Relaxed structures: F-43m GaSb(110) on I-42d CuInTe2(110)

2 cells of GaSb(110) on 1 of CuInTe2(110), with [1-1-2] along [1-11]; the film is strained by +1.6% and +1.5% in the plane and −0.7% along its normal. The learned potential PET-MAD placed the film on the substrate, for up to three pairs of terminations. DFT then relaxed up to 6 Å on each side of the interface, with the rest of the substrate held and the rest of the film rigid, and the same atoms of each slab alone.

The interface (11 Cu, 22 Ga, 11 In, 22 Sb and 22 Te atoms), relaxed in r2SCAN+rVV10:
88
Lattice="7.5997 0 0 -2.5272 7.1672 0 0 0 60.48" pbc="T T F"
Te 2.294 6.181 7.24
Te -0.016 2.795 7.35
In 7.072 0.182 8.174
Cu 2.158 3.858 8.16
Cu 1.48 7.069 9.504
Te 3.759 2.514 9.568
In -1.269 3.646 9.699
Te -1.065 6.421 9.869
Te 2.629 6.36 11.719
In 2.54 3.551 11.874
Cu -2.525 7.165 11.856
Te -0.084 2.565 12.023
Te -1.348 6.149 13.917
In 3.8 0 14.068
Cu -1.264 3.584 14.068
Te 3.889 2.81 14.218
Te 0.089 2.81 16.113
In 0 0 16.263
Cu 2.536 3.584 16.263
Te 2.452 6.149 16.413
Te 3.715 2.565 18.308
Cu 3.8 0 18.458
In -1.264 3.584 18.458
Te -1.174 6.394 18.608
Te 2.625 6.394 20.503
Cu 0 0 20.653
In 2.536 3.584 20.653
Te -0.084 2.565 20.803
Te -1.348 6.149 22.698
In 3.8 0 22.848
Cu -1.264 3.584 22.848
Te 3.889 2.81 22.998
Te 0.085 2.797 24.883
Cu 2.528 3.596 25.024
In 5.068 7.149 25.035
Te 2.439 6.159 25.204
Te 3.698 2.559 27.057
In 6.309 3.585 27.201
Cu 1.269 7.154 27.268
Te -1.196 6.387 27.379
Te 2.572 6.387 29.34
Te -0.005 2.498 29.494
In 2.66 3.581 29.466
Cu 5.056 7.061 29.46
Sb -1.224 6.211 31.441
Ga 1.309 6.987 31.619
Sb 3.981 2.508 31.681
Ga -1.167 3.581 31.696
Sb 0.157 2.521 33.726
Sb 2.7 6.13 33.706
Ga -2.354 6.996 33.681
Ga 2.656 3.463 33.765
Ga 1.407 7.02 35.848
Sb 3.951 2.536 35.872
Ga -1.127 3.448 35.856
Sb -1.119 6.126 35.856
Sb 0.148 2.54 37.995
Ga 2.666 3.448 37.995
Sb 2.684 6.124 37.995
Ga -2.397 7.031 37.995
Sb 3.947 2.54 40.139
Ga -1.133 3.448 40.139
Sb -1.116 6.124 40.139
Ga 1.403 7.031 40.139
Sb 0.148 2.54 42.283
Ga 2.666 3.448 42.283
Sb 2.684 6.124 42.283
Ga -2.397 7.031 42.283
Sb 3.947 2.54 44.427
Ga -1.133 3.448 44.427
Sb -1.116 6.124 44.427
Ga 1.403 7.031 44.427
Sb 0.148 2.54 46.571
Ga 2.666 3.448 46.571
Sb 2.684 6.124 46.571
Ga -2.397 7.031 46.571
Sb 3.93 2.554 48.73
Ga -1.143 3.456 48.706
Sb -1.133 6.138 48.73
Ga 1.393 7.04 48.706
Sb 0.167 2.526 50.834
Sb 2.703 6.109 50.834
Ga 2.689 3.433 50.94
Ga -2.374 7.016 50.94
Ga 3.557 0.116 52.482
Ga 6.093 3.699 52.482
Sb 3.787 2.644 53.243
Sb -1.276 6.227 53.243

The strained slab of F-43m GaSb(110) alone (22 Ga and 22 Sb atoms), relaxed in r2SCAN+rVV10:
44
Lattice="7.5997 0 0 -2.5272 7.1672 0 0 0 35.84" pbc="T T F"
Sb 3.791 2.64 6.989
Sb -1.272 6.224 6.988
Ga 3.563 0.112 7.732
Ga 6.099 3.696 7.732
Ga 2.691 3.422 9.289
Ga -2.372 7.006 9.289
Sb 0.173 2.515 9.377
Sb 2.709 6.099 9.377
Sb 3.928 2.546 11.476
Ga -1.143 3.446 11.501
Sb -1.135 6.13 11.476
Ga 1.394 7.029 11.501
Sb 0.142 2.535 13.631
Ga 2.661 3.442 13.631
Sb 2.679 6.118 13.631
Ga -2.402 7.026 13.631
Sb 3.942 2.535 15.775
Ga -1.139 3.442 15.775
Sb -1.121 6.118 15.775
Ga 1.398 7.026 15.775
Sb 0.142 2.535 17.919
Ga 2.661 3.442 17.919
Sb 2.679 6.118 17.919
Ga -2.402 7.026 17.919
Sb 3.942 2.535 20.063
Ga -1.139 3.442 20.064
Sb -1.121 6.118 20.063
Ga 1.398 7.026 20.064
Sb 0.142 2.535 22.207
Ga 2.661 3.442 22.208
Sb 2.679 6.118 22.207
Ga -2.402 7.026 22.208
Ga -1.148 3.45 24.342
Ga 1.388 7.034 24.342
Sb 3.925 2.549 24.366
Sb -1.138 6.132 24.366
Sb 0.162 2.52 26.47
Sb 2.698 6.104 26.47
Ga 2.684 3.427 26.576
Ga -2.379 7.011 26.576
Ga 3.552 0.11 28.119
Ga 6.088 3.694 28.119
Sb 3.782 2.638 28.88
Sb -1.281 6.222 28.88
